Relaxed structures from a DFT study of O at the coincidence interface of Ir(111) with N-terminated TiN(111)

They can include metastable forms and reference structures, such as a clean host or a free molecule. Learned potentials proposed many of the starting structures, and made any amorphous part.

A slab (Ir93N52OTi39), relaxed in r2SCAN with the first 42 atoms held:
185
Lattice="10.8748 0 0 -5.4374 9.4178 0 0 0 32.82" pbc="T T F"
Ti 7.55 0.943 12.436
Ti 2.505 2.425 12.401
Ti 5.468 3.04 12.425
Ti 3.389 5.272 12.439
Ti 1.255 7.512 12.445
Ti 4.16 8.182 12.442
Ti -3.866 8.955 12.449
Ti 4.538 0.226 12.466
Ti -0.409 1.743 12.467
Ti 8.428 3.881 12.514
Ti 0.479 4.67 12.451
Ti 6.262 5.952 12.511
Ti -1.74 6.808 12.533
N 2.851 0.74 13.329
N 0.884 2.955 13.33
N 3.794 3.553 13.324
N 10.812 0.065 13.394
N 5.825 1.366 13.387
N 6.695 4.219 13.409
N -1.159 5.136 13.415
N 1.765 5.807 13.392
N 4.616 6.474 13.442
N -3.465 7.292 13.416
N -0.461 7.974 13.44
N 8.801 2.199 13.454
N 2.506 8.688 13.609
Ir -0.15 0.739 15.307
Ir 2.589 0.84 15.314
Ir 7.947 0.832 15.347
Ir 5.299 0.951 15.302
Ir -1.645 3.09 15.284
Ir 1.109 3.146 15.314
Ir 3.842 3.274 15.309
Ir 6.533 3.368 15.304
Ir -0.319 5.431 15.304
Ir 2.393 5.567 15.305
Ir 5.172 5.687 15.282
Ir -4.112 7.881 15.308
Ir -1.414 7.909 15.284
Ir 1.184 7.924 15.351
Ir 3.858 7.929 15.352
Ir -2.922 5.562 15.462
N 2.924 0.715 6.504
N 5.857 1.442 6.509
N 8.78 2.174 6.516
N 0.831 2.898 6.504
N 3.767 3.619 6.501
N 6.696 4.344 6.516
N -1.258 5.071 6.519
N 1.671 5.795 6.51
N 4.605 6.518 6.514
N -3.348 7.238 6.519
N -0.422 7.961 6.517
N 2.508 8.69 6.512
N 5.434 9.414 6.512
Ti 1.253 1.207 7.239
Ti 4.18 1.926 7.234
Ti 2.092 4.101 7.236
Ti 5.021 4.828 7.249
Ti 9.198 0.482 7.252
Ti 7.103 2.654 7.256
Ti -0.842 3.379 7.256
Ti -2.929 5.551 7.268
Ti 0 6.269 7.261
Ti 2.931 7 7.25
Ti 5.859 7.729 7.259
Ti -2.092 8.445 7.256
Ti 0.834 9.167 7.251
N 4.594 0.233 8.787
N 7.529 0.961 8.792
N -0.42 1.693 8.787
N 2.508 2.411 8.778
N 5.444 3.137 8.788
N 8.366 3.868 8.808
N 0.41 4.591 8.793
N 3.35 5.306 8.783
N 6.28 6.029 8.807
N -1.681 6.755 8.812
N 1.252 7.483 8.794
N 4.181 8.206 8.792
N -3.767 8.923 8.794
Ti 10.839 0.026 9.909
Ti 2.919 0.706 9.874
Ti 5.848 1.399 9.902
Ti 8.75 2.167 9.926
Ti 0.819 2.911 9.877
Ti 3.781 3.621 9.865
Ti 6.695 4.334 9.918
Ti -1.253 5.076 9.928
Ti 1.711 5.805 9.905
Ti 4.616 6.544 9.922
Ti -3.357 7.244 9.926
Ti -0.402 7.939 9.931
Ti 2.511 8.685 9.914
N 9.193 0.479 11.139
N 1.239 1.211 11.084
N 4.182 1.914 11.078
N 7.115 2.635 11.124
N -0.84 3.384 11.118
N 2.102 4.109 11.08
N 5.026 4.821 11.108
N 0.012 6.288 11.13
N 2.932 7.006 11.136
N 5.836 7.729 11.127
N -2.102 8.445 11.119
N 0.84 9.166 11.138
N -2.93 5.551 11.16
Ir 1.197 0.067 17.502
Ir 3.902 0.079 17.518
Ir 6.588 0.079 17.53
Ir 9.328 0.066 17.526
Ir -0.204 2.393 17.503
Ir 2.517 2.421 17.496
Ir 7.919 2.409 17.498
Ir 5.214 2.456 17.503
Ir -1.57 4.727 17.542
Ir 1.135 4.745 17.504
Ir 3.849 4.79 17.511
Ir 6.551 4.806 17.536
Ir -2.876 7.149 17.547
Ir -0.175 7.113 17.513
Ir 2.506 7.121 17.535
Ir 5.239 7.163 17.501
Ir 1.155 1.636 19.725
Ir 3.872 1.647 19.742
Ir 6.591 1.648 19.716
Ir 9.309 1.635 19.722
Ir -0.211 3.985 19.729
Ir 2.511 3.986 19.736
Ir 5.237 3.997 19.745
Ir 7.948 3.99 19.733
Ir -1.569 6.341 19.745
Ir 1.16 6.337 19.73
Ir 6.588 6.345 19.732
Ir 3.873 6.351 19.733
Ir -2.922 8.694 19.742
Ir -0.19 8.705 19.746
Ir 2.521 8.702 19.723
Ir 5.239 8.699 19.715
Ir 7.957 0.841 21.943
Ir -4.28 7.923 21.95
Ir -0.212 0.852 21.953
Ir 2.512 0.86 21.962
Ir 5.244 0.851 21.957
Ir -1.566 3.2 21.957
Ir 1.162 3.206 21.955
Ir 3.874 3.2 21.971
Ir 6.585 3.203 21.957
Ir -0.198 5.55 21.956
Ir -2.915 5.567 21.961
Ir 2.513 5.568 21.966
Ir 5.233 5.568 21.968
Ir -1.563 7.915 21.971
Ir 1.163 7.916 21.973
Ir 3.88 7.906 21.959
Ir 1.134 0.068 24.14
Ir 3.887 0.067 24.144
Ir 1.167 4.782 24.143
Ir 6.552 4.765 24.139
Ir -0.2 7.137 24.13
Ir 6.614 0.083 24.159
Ir 9.31 0.076 24.176
Ir -0.243 2.403 24.188
Ir 2.533 2.432 24.16
Ir 7.951 2.425 24.202
Ir 5.229 2.463 24.191
Ir -1.597 4.751 24.174
Ir 3.883 4.78 24.196
Ir -2.943 7.127 24.165
Ir 2.555 7.106 24.19
Ir 5.214 7.079 24.206
Ir 1.172 1.613 26.3
Ir 3.85 1.613 26.304
Ir 6.588 1.631 26.285
Ir 2.385 3.925 26.286
Ir -0.232 4.025 26.305
Ir 7.911 3.991 26.331
Ir 1.129 6.334 26.3
Ir -1.489 6.396 26.31
Ir -2.913 8.734 26.338
Ir -0.168 8.719 26.326
Ir 2.557 8.7 26.282
Ir 5.198 8.703 26.288
Ir 6.651 6.481 26.384
O 6.812 5.017 27.567

A slab (Ir93N52OTi39), relaxed in r2SCAN with the first 42 atoms held:
185
Lattice="10.8748 0 0 -5.4374 9.4178 0 0 0 32.82" pbc="T T F"
Ti 7.55 0.943 12.436
Ti 2.505 2.425 12.401
Ti 5.468 3.04 12.425
Ti 3.389 5.272 12.439
Ti 1.255 7.512 12.445
Ti 4.16 8.182 12.442
Ti -3.866 8.955 12.449
Ti 4.538 0.226 12.466
Ti -0.409 1.743 12.467
Ti 8.428 3.881 12.514
Ti 0.479 4.67 12.451
Ti 6.262 5.952 12.511
Ti -1.74 6.808 12.533
N 2.851 0.74 13.329
N 0.884 2.955 13.33
N 3.794 3.553 13.324
N 10.812 0.065 13.394
N 5.825 1.366 13.387
N 6.695 4.219 13.409
N -1.159 5.136 13.415
N 1.765 5.807 13.392
N 4.616 6.474 13.442
N -3.465 7.292 13.416
N -0.461 7.974 13.44
N 8.801 2.199 13.454
N 2.506 8.688 13.609
Ir -0.15 0.739 15.307
Ir 2.589 0.84 15.314
Ir 7.947 0.832 15.347
Ir 5.299 0.951 15.302
Ir -1.645 3.09 15.284
Ir 1.109 3.146 15.314
Ir 3.842 3.274 15.309
Ir 6.533 3.368 15.304
Ir -0.319 5.431 15.304
Ir 2.393 5.567 15.305
Ir 5.172 5.687 15.282
Ir -4.112 7.881 15.308
Ir -1.414 7.909 15.284
Ir 1.184 7.924 15.351
Ir 3.858 7.929 15.352
Ir -2.922 5.562 15.462
O 1.338 3.386 5.366
N 0.71 2.781 6.399
N 2.903 0.705 6.511
N 5.848 1.428 6.511
N 8.751 2.164 6.523
N 3.834 3.592 6.492
N 6.698 4.342 6.522
N -1.261 5.051 6.527
N 1.652 5.859 6.503
N 4.599 6.507 6.519
N -3.348 7.23 6.519
N -0.429 7.957 6.521
N 2.504 8.69 6.518
N 5.422 9.382 6.517
Ti 2.081 4.086 6.979
Ti 9.188 0.474 7.265
Ti 1.261 1.108 7.291
Ti 4.181 1.914 7.251
Ti 7.079 2.643 7.267
Ti -0.939 3.392 7.313
Ti 5.027 4.824 7.264
Ti -2.939 5.55 7.276
Ti -0.002 6.273 7.277
Ti 2.933 7.006 7.265
Ti 5.851 7.703 7.268
Ti -2.092 8.427 7.266
Ti 0.829 9.16 7.261
N 4.594 0.227 8.793
N 7.526 0.957 8.797
N -0.412 1.699 8.767
N 2.502 2.404 8.759
N 5.446 3.127 8.789
N 8.363 3.868 8.806
N 0.403 4.586 8.778
N 3.364 5.319 8.789
N 6.284 6.03 8.809
N -1.686 6.758 8.815
N 1.247 7.484 8.795
N 4.179 8.207 8.798
N -3.766 8.921 8.792
Ti 0.83 2.917 9.839
Ti 3.765 3.623 9.841
Ti 10.831 0.026 9.928
Ti 2.921 0.705 9.886
Ti 5.845 1.397 9.905
Ti 8.751 2.162 9.945
Ti 6.7 4.326 9.927
Ti -1.253 5.079 9.938
Ti 1.713 5.79 9.883
Ti 4.615 6.536 9.923
Ti -3.36 7.251 9.93
Ti -0.401 7.937 9.938
Ti 2.51 8.682 9.915
N 9.193 0.478 11.144
N 1.24 1.212 11.082
N 4.18 1.915 11.076
N 7.113 2.633 11.129
N -0.841 3.384 11.116
N 2.103 4.107 11.07
N 5.024 4.822 11.106
N 0.014 6.284 11.129
N 2.93 7.003 11.133
N 5.837 7.729 11.131
N -2.101 8.444 11.124
N 0.84 9.164 11.141
N -2.931 5.549 11.164
Ir 1.195 0.067 17.503
Ir 3.901 0.079 17.518
Ir 6.59 0.082 17.528
Ir 9.326 0.065 17.527
Ir -0.204 2.394 17.505
Ir 2.516 2.42 17.496
Ir 7.919 2.41 17.498
Ir 5.213 2.456 17.502
Ir -1.57 4.728 17.542
Ir 1.135 4.745 17.504
Ir 3.849 4.79 17.509
Ir 6.552 4.806 17.538
Ir -2.876 7.148 17.547
Ir -0.175 7.114 17.514
Ir 2.507 7.117 17.532
Ir 5.238 7.162 17.501
Ir 1.156 1.637 19.725
Ir 3.873 1.646 19.743
Ir 6.591 1.645 19.716
Ir 9.309 1.633 19.723
Ir -0.21 3.986 19.728
Ir 2.51 3.987 19.735
Ir 5.234 3.997 19.744
Ir 7.948 3.988 19.732
Ir -1.568 6.343 19.749
Ir 1.158 6.338 19.734
Ir 6.588 6.345 19.732
Ir 3.871 6.35 19.734
Ir -2.92 8.693 19.741
Ir -0.189 8.707 19.742
Ir 2.519 8.699 19.721
Ir 5.239 8.7 19.714
Ir -4.277 7.921 21.948
Ir -0.209 0.852 21.95
Ir 2.512 0.86 21.963
Ir 5.243 0.852 21.958
Ir 7.955 0.852 21.954
Ir -1.569 3.203 21.957
Ir 1.163 3.205 21.956
Ir 3.874 3.2 21.972
Ir 6.58 3.211 21.954
Ir -0.2 5.549 21.963
Ir -2.922 5.56 21.962
Ir 2.514 5.568 21.967
Ir 5.235 5.563 21.972
Ir -1.564 7.911 21.977
Ir 1.165 7.92 21.963
Ir 3.878 7.908 21.953
Ir 1.133 0.065 24.147
Ir 3.891 0.069 24.146
Ir 1.174 4.784 24.148
Ir -2.926 7.13 24.139
Ir -0.192 7.14 24.143
Ir 6.608 0.077 24.161
Ir 9.313 0.072 24.176
Ir -0.237 2.404 24.189
Ir 2.531 2.43 24.161
Ir 7.952 2.42 24.18
Ir 5.228 2.465 24.197
Ir -1.58 4.757 24.153
Ir 3.879 4.781 24.199
Ir 6.541 4.772 24.198
Ir 2.55 7.107 24.193
Ir 5.206 7.092 24.191
Ir 1.174 1.6 26.3
Ir 3.845 1.605 26.306
Ir 6.617 1.668 26.287
Ir 2.385 3.916 26.294
Ir -0.227 4.027 26.3
Ir 7.924 3.958 26.29
Ir -1.55 6.345 26.325
Ir 1.113 6.337 26.304
Ir 6.707 6.416 26.293
Ir -2.915 8.71 26.328
Ir -0.168 8.719 26.328
Ir 2.554 8.705 26.286
Ir 5.191 8.694 26.29

A slab (Ir93N52OTi39), relaxed in r2SCAN with the first 42 atoms held:
185
Lattice="10.8748 0 0 -5.4374 9.4178 0 0 0 32.82" pbc="T T F"
Ti 7.55 0.943 12.436
Ti 2.505 2.425 12.401
Ti 5.468 3.04 12.425
Ti 3.389 5.272 12.439
Ti 1.255 7.512 12.445
Ti 4.16 8.182 12.442
Ti -3.866 8.955 12.449
Ti 4.538 0.226 12.466
Ti -0.409 1.743 12.467
Ti 8.428 3.881 12.514
Ti 0.479 4.67 12.451
Ti 6.262 5.952 12.511
Ti -1.74 6.808 12.533
N 2.851 0.74 13.329
N 0.884 2.955 13.33
N 3.794 3.553 13.324
N 10.812 0.065 13.394
N 5.825 1.366 13.387
N 6.695 4.219 13.409
N -1.159 5.136 13.415
N 1.765 5.807 13.392
N 4.616 6.474 13.442
N -3.465 7.292 13.416
N -0.461 7.974 13.44
N 8.801 2.199 13.454
N 2.506 8.688 13.609
Ir -0.15 0.739 15.307
Ir 2.589 0.84 15.314
Ir 7.947 0.832 15.347
Ir 5.299 0.951 15.302
Ir -1.645 3.09 15.284
Ir 1.109 3.146 15.314
Ir 3.842 3.274 15.309
Ir 6.533 3.368 15.304
Ir -0.319 5.431 15.304
Ir 2.393 5.567 15.305
Ir 5.172 5.687 15.282
Ir -4.112 7.881 15.308
Ir -1.414 7.909 15.284
Ir 1.184 7.924 15.351
Ir 3.858 7.929 15.352
Ir -2.922 5.562 15.462
O 7.741 0.094 5.694
N 2.58 8.411 6.372
N 10.833 0 6.488
N 2.898 0.714 6.502
N 5.804 1.528 6.536
N 8.791 2.272 6.541
N 0.835 2.891 6.504
N 3.761 3.632 6.505
N 6.704 4.376 6.516
N -1.251 5.105 6.526
N 1.664 5.77 6.547
N 4.626 6.5 6.55
N -3.35 7.258 6.522
N -0.4 7.995 6.495
Ti 9.176 0.485 7.157
Ti 1.229 1.212 7.235
Ti 0.852 9.183 7.153
Ti 4.153 1.94 7.251
Ti 7.1 2.689 7.253
Ti -0.83 3.409 7.275
Ti 2.093 4.084 7.255
Ti 5.028 4.815 7.268
Ti -2.92 5.574 7.273
Ti 0.013 6.28 7.272
Ti 5.855 7.721 7.269
Ti -2.091 8.469 7.251
Ti 2.949 6.931 7.361
N 7.537 0.933 8.738
N 4.596 0.231 8.77
N -0.424 1.686 8.771
N 2.498 2.412 8.787
N 5.441 3.151 8.803
N 8.367 3.886 8.822
N 0.407 4.596 8.81
N 3.352 5.293 8.798
N 6.286 6.037 8.818
N -1.679 6.765 8.813
N 1.254 7.481 8.794
N 4.181 8.2 8.793
N -3.772 8.925 8.792
Ti 10.831 0.024 9.896
Ti 2.917 0.707 9.876
Ti 5.846 1.395 9.886
Ti 8.75 2.159 9.913
Ti 0.812 2.908 9.88
Ti 3.779 3.62 9.87
Ti 6.7 4.333 9.92
Ti -1.254 5.076 9.931
Ti 1.702 5.8 9.932
Ti 4.625 6.542 9.945
Ti -3.353 7.248 9.928
Ti -0.396 7.942 9.92
Ti 2.508 8.689 9.896
N 9.191 0.481 11.131
N 1.235 1.21 11.083
N 4.185 1.907 11.076
N 7.116 2.628 11.116
N -0.844 3.38 11.117
N 2.099 4.107 11.087
N 5.028 4.823 11.114
N 0.012 6.291 11.134
N 2.932 7.008 11.141
N 5.837 7.731 11.131
N -2.101 8.449 11.118
N 0.841 9.169 11.13
N -2.929 5.554 11.165
Ir 1.195 0.067 17.503
Ir 3.901 0.079 17.518
Ir 6.59 0.082 17.528
Ir 9.326 0.065 17.527
Ir -0.204 2.394 17.505
Ir 2.516 2.421 17.496
Ir 7.919 2.41 17.498
Ir 5.213 2.456 17.503
Ir -1.571 4.728 17.542
Ir 1.135 4.745 17.504
Ir 3.849 4.79 17.509
Ir 6.552 4.806 17.538
Ir -2.876 7.149 17.547
Ir -0.175 7.114 17.515
Ir 2.507 7.117 17.532
Ir 5.238 7.162 17.501
Ir 1.156 1.637 19.725
Ir 3.872 1.646 19.743
Ir 6.591 1.646 19.716
Ir 9.309 1.633 19.722
Ir -0.21 3.986 19.728
Ir 2.509 3.987 19.736
Ir 5.234 3.997 19.744
Ir 7.948 3.989 19.732
Ir -1.568 6.343 19.748
Ir 1.158 6.338 19.734
Ir 6.588 6.345 19.732
Ir 3.871 6.351 19.734
Ir -2.921 8.693 19.741
Ir -0.19 8.707 19.742
Ir 2.518 8.699 19.721
Ir 5.238 8.7 19.714
Ir -4.278 7.921 21.948
Ir -0.21 0.853 21.95
Ir 2.511 0.86 21.963
Ir 5.242 0.852 21.959
Ir 7.954 0.852 21.954
Ir -1.57 3.203 21.957
Ir 1.162 3.205 21.956
Ir 3.873 3.2 21.972
Ir 6.58 3.211 21.954
Ir -0.201 5.549 21.963
Ir -2.923 5.56 21.962
Ir 2.513 5.568 21.967
Ir 5.235 5.563 21.972
Ir -1.564 7.911 21.977
Ir 1.164 7.92 21.963
Ir 3.877 7.908 21.954
Ir 1.132 0.065 24.147
Ir 3.89 0.069 24.146
Ir 1.174 4.784 24.148
Ir -2.927 7.13 24.139
Ir -0.192 7.14 24.143
Ir 6.607 0.077 24.161
Ir 9.312 0.072 24.176
Ir -0.238 2.404 24.189
Ir 2.53 2.431 24.16
Ir 7.951 2.42 24.18
Ir 5.228 2.465 24.198
Ir -1.58 4.757 24.153
Ir 3.879 4.781 24.199
Ir 6.54 4.772 24.198
Ir 2.549 7.107 24.193
Ir 5.205 7.093 24.191
Ir 1.174 1.6 26.3
Ir 3.844 1.604 26.306
Ir 6.617 1.667 26.287
Ir 2.384 3.916 26.294
Ir -0.228 4.028 26.3
Ir 7.923 3.958 26.29
Ir -1.551 6.345 26.325
Ir 1.112 6.337 26.304
Ir 6.706 6.416 26.293
Ir -2.916 8.71 26.328
Ir -0.168 8.719 26.328
Ir 2.554 8.706 26.286
Ir 5.19 8.694 26.289

A slab (Ir93N52OTi39), relaxed in r2SCAN with the first 42 atoms held:
185
Lattice="10.8748 0 0 -5.4374 9.4178 0 0 0 32.82" pbc="T T F"
Ti 7.55 0.943 12.436
Ti 2.505 2.425 12.401
Ti 5.468 3.04 12.425
Ti 3.389 5.272 12.439
Ti 1.255 7.512 12.445
Ti 4.16 8.182 12.442
Ti -3.866 8.955 12.449
Ti 4.538 0.226 12.466
Ti -0.409 1.743 12.467
Ti 8.428 3.881 12.514
Ti 0.479 4.67 12.451
Ti 6.262 5.952 12.511
Ti -1.74 6.808 12.533
N 2.851 0.74 13.329
N 0.884 2.955 13.33
N 3.794 3.553 13.324
N 10.812 0.065 13.394
N 5.825 1.366 13.387
N 6.695 4.219 13.409
N -1.159 5.136 13.415
N 1.765 5.807 13.392
N 4.616 6.474 13.442
N -3.465 7.292 13.416
N -0.461 7.974 13.44
N 8.801 2.199 13.454
N 2.506 8.688 13.609
Ir -0.15 0.739 15.307
Ir 2.589 0.84 15.314
Ir 7.947 0.832 15.347
Ir 5.299 0.951 15.302
Ir -1.645 3.09 15.284
Ir 1.109 3.146 15.314
Ir 3.842 3.274 15.309
Ir 6.533 3.368 15.304
Ir -0.319 5.431 15.304
Ir 2.393 5.567 15.305
Ir 5.172 5.687 15.282
Ir -4.112 7.881 15.308
Ir -1.414 7.909 15.284
Ir 1.184 7.924 15.351
Ir 3.858 7.929 15.352
Ir -2.922 5.562 15.462
O 4.187 1.917 3.908
Ti 4.183 1.924 5.522
N 2.871 0.661 6.369
N 5.93 1.425 6.375
N 3.743 3.696 6.361
N 8.784 2.182 6.532
N 0.839 2.893 6.505
N 6.687 4.339 6.518
N -1.26 5.072 6.535
N 1.66 5.797 6.524
N 4.602 6.52 6.529
N -3.345 7.23 6.534
N -0.423 7.971 6.518
N 2.51 8.693 6.527
N 5.435 9.412 6.528
Ti 9.202 0.487 7.246
Ti 1.315 1.202 7.195
Ti 7.049 2.625 7.212
Ti 2.141 4.07 7.19
Ti 4.982 4.777 7.199
Ti 2.925 7.002 7.243
Ti -2.092 8.506 7.21
Ti 0.807 9.225 7.205
Ti -0.837 3.375 7.252
Ti -2.937 5.55 7.265
Ti 0.002 6.277 7.257
Ti 5.859 7.725 7.254
N 4.61 0.172 8.849
N 7.504 0.969 8.788
N -0.443 1.7 8.817
N 2.447 2.427 8.834
N 5.489 3.178 8.848
N 8.376 3.881 8.843
N 0.395 4.596 8.827
N 3.354 5.282 8.775
N 6.296 6.046 8.837
N -1.677 6.745 8.848
N 1.256 7.463 8.822
N 4.18 8.207 8.81
N -3.75 8.941 8.787
Ti 2.943 0.736 9.796
Ti 5.811 1.418 9.816
Ti 3.783 3.585 9.783
Ti 10.833 0.044 9.898
Ti 8.734 2.176 9.921
Ti 0.815 2.907 9.87
Ti 6.693 4.346 9.911
Ti -1.253 5.068 9.922
Ti 1.712 5.785 9.893
Ti 4.638 6.54 9.915
Ti -3.337 7.26 9.919
Ti -0.405 7.933 9.925
Ti 2.498 8.67 9.896
N 9.188 0.479 11.133
N 1.23 1.209 11.086
N 4.182 1.915 11.058
N 7.112 2.633 11.128
N -0.856 3.386 11.134
N 2.103 4.108 11.084
N 5.03 4.832 11.109
N 0.023 6.28 11.142
N 2.934 7.005 11.13
N 5.837 7.735 11.123
N -2.1 8.443 11.125
N 0.846 9.162 11.134
N -2.926 5.564 11.178
Ir 1.195 0.067 17.503
Ir 3.901 0.079 17.518
Ir 6.59 0.082 17.529
Ir 9.326 0.065 17.528
Ir -0.204 2.394 17.505
Ir 2.516 2.421 17.495
Ir 7.919 2.41 17.498
Ir 5.213 2.456 17.502
Ir -1.571 4.728 17.542
Ir 1.135 4.746 17.503
Ir 3.849 4.791 17.509
Ir 6.552 4.806 17.539
Ir -2.876 7.148 17.547
Ir -0.175 7.114 17.515
Ir 2.507 7.117 17.533
Ir 5.237 7.162 17.501
Ir 1.156 1.637 19.726
Ir 3.872 1.646 19.742
Ir 6.59 1.646 19.716
Ir 9.308 1.633 19.723
Ir -0.211 3.986 19.728
Ir 2.509 3.987 19.735
Ir 5.234 3.997 19.744
Ir 7.948 3.989 19.732
Ir -1.568 6.343 19.749
Ir 1.158 6.338 19.734
Ir 6.588 6.346 19.732
Ir 3.871 6.351 19.734
Ir -2.92 8.693 19.74
Ir -0.189 8.707 19.742
Ir 2.518 8.699 19.722
Ir 5.239 8.7 19.714
Ir -4.278 7.921 21.948
Ir -0.21 0.853 21.95
Ir 2.511 0.861 21.963
Ir 5.242 0.852 21.958
Ir 7.955 0.852 21.954
Ir -1.57 3.203 21.957
Ir 1.162 3.205 21.956
Ir 3.874 3.2 21.972
Ir 6.58 3.211 21.954
Ir -0.201 5.549 21.963
Ir -2.922 5.56 21.962
Ir 2.513 5.569 21.967
Ir 5.235 5.563 21.972
Ir -1.564 7.911 21.977
Ir 1.164 7.92 21.964
Ir 3.878 7.908 21.954
Ir 1.132 0.065 24.147
Ir 3.891 0.069 24.146
Ir 1.174 4.785 24.148
Ir -2.927 7.13 24.139
Ir -0.192 7.141 24.143
Ir 6.607 0.077 24.161
Ir 9.312 0.072 24.175
Ir -0.238 2.404 24.189
Ir 2.53 2.431 24.16
Ir 7.951 2.42 24.18
Ir 5.228 2.466 24.197
Ir -1.58 4.758 24.153
Ir 3.879 4.781 24.2
Ir 6.54 4.772 24.198
Ir 2.55 7.107 24.194
Ir 5.206 7.093 24.192
Ir 1.175 1.6 26.3
Ir 3.845 1.605 26.306
Ir 6.617 1.668 26.287
Ir 2.385 3.916 26.294
Ir -0.227 4.028 26.3
Ir 7.924 3.958 26.29
Ir -1.55 6.345 26.325
Ir 1.112 6.337 26.304
Ir 6.706 6.416 26.293
Ir -2.916 8.711 26.328
Ir -0.168 8.72 26.328
Ir 2.554 8.706 26.286
Ir 5.19 8.695 26.29
